Relaxed structures: CdS/CdSe on CdS0.5Se0.5(110)

Each layer is strained to the substrate's lattice, and an alloy is one quasirandom cell.

Bulk CdS, strained in its (110) plane (CdS), relaxed in r2SCAN+rVV10:
{"group": "Imm2", "cell": {"a": 4.05, "b": 4.235, "c": 5.989}, "sites": [["Cd", "2a", 0, 0, 0.2548], ["S", "2b", 0, 0.5, 0.4952]]}

Bulk CdSe, strained in its (110) plane (CdSe), relaxed in r2SCAN+rVV10:
{"group": "Imm2", "cell": {"a": 4.235, "b": 4.424, "c": 5.989}, "sites": [["Cd", "2a", 0, 0, 0.0052], ["Se", "2b", 0, 0.5, 0.2448]]}

A superlattice of the two layers (16 Cd, 8 S and 8 Se atoms), relaxed in r2SCAN:
32
Lattice="4.2349 0 0 0 5.989 0 0 0 33.8952" pbc="T T T"
S 2.117 4.494 1.005
Cd 0 5.924 1.024
S 0 1.497 3.037
Cd 2.117 2.935 3.025
S 2.117 4.491 5.053
Cd 0 5.933 5.064
S 0 1.5 7.089
Cd 2.117 2.942 7.084
S 2.117 4.494 9.112
Cd 0 5.936 9.117
S 0 1.496 11.147
Cd 2.117 2.938 11.137
S 2.117 4.492 13.163
Cd 0 5.929 13.175
S 0 1.5 15.195
Cd 2.117 2.929 15.176
Cd 0 0.067 17.292
Se 2.117 4.489 17.314
Se 0 1.495 19.514
Cd 2.117 3.057 19.527
Cd 0 0.059 21.726
Se 2.117 4.49 21.737
Se 0 1.492 23.939
Cd 2.117 3.049 23.944
Cd 0 0.055 26.149
Se 2.117 4.486 26.154
Se 0 1.495 28.357
Cd 2.117 3.053 28.368
Cd 0 0.062 30.567
Se 2.117 4.49 30.58
Se 0 1.494 32.781
Cd 2.117 3.062 32.802
